Relaxed crystal structures

Hf6Co8Be15 (R3m), relaxed in r2SCAN:
{"group": "R3m", "cell": {"a": 7.761, "c": 18.828}, "sites": [["Hf", "9b", 0.1927, 0.8073, 0.0983], ["Hf", "9b", 0.8114, 0.1886, 0.9095], ["Co", "3a", 0, 0, -0.0025], ["Co", "9b", 0.8308, 0.1692, 0.1711], ["Co", "9b", 0.1668, 0.8332, 0.3367], ["Co", "3a", 0, 0, 0.1246], ["Be", "3a", 0, 0, 0.8708], ["Be", "9b", 0.8276, 0.1724, 0.0481], ["Be", "9b", 0.1764, 0.8236, 0.9602], ["Be", "3a", 0, 0, 0.3279], ["Be", "3a", 0, 0, 0.6789], ["Be", "9b", 0.5663, 0.4337, 0.1116], ["Be", "9b", 0.4327, 0.5673, 0.8944]]}

Sc6Co2Sn (Immm), relaxed in r2SCAN:
{"group": "Immm", "cell": {"a": 8.831, "b": 8.931, "c": 9.215}, "sites": [["Sc", "8l", 0, 0.2847, 0.2354], ["Sc", "8m", 0.1922, 0, 0.176], ["Sc", "8n", 0.2842, 0.3128, 0], ["Co", "4g", 0, 0.1545, 0], ["Co", "4i", 0, 0, 0.3814], ["Sn", "2b", 0, 0.5, 0.5], ["Sn", "2d", 0.5, 0, 0.5]]}

Y3CoAl3 (Cmcm), relaxed in r2SCAN:
{"group": "Cmcm", "cell": {"a": 4.148, "b": 10.904, "c": 13.818}, "sites": [["Y", "8f", 0, 0.2894, 0.1102], ["Y", "4c", 0, -0.0053, 0.25], ["Co", "4c", 0, 0.7028, 0.25], ["Al", "8f", 0, 0.5787, 0.0972], ["Al", "4a", 0, 0, 0]]}

Lu2Co3Ru (R-3m), relaxed in r2SCAN:
{"group": "R-3m", "cell": {"a": 5.084, "c": 12.421}, "sites": [["Lu", "6c", 0, 0, 0.3741], ["Co", "9d", 0.5, 0, 0.5], ["Ru", "3a", 0, 0, 0]]}

Lu2Co3Ru (R-3m), no spin, relaxed in r2SCAN:
{"group": "R-3m", "cell": {"a": 5.003, "c": 12.235}, "sites": [["Lu", "6c", 0, 0, 0.3751], ["Co", "9d", 0.5, 0, 0.5], ["Ru", "3a", 0, 0, 0]]}

LuCo2 (Fd-3m), relaxed in LDA:
{"group": "Fd-3m", "origin": 2, "cell": {"a": 6.815}, "sites": [["Lu", "8a", 0.125, 0.125, 0.125], ["Co", "16d", 0.5, 0.5, 0.5]]}
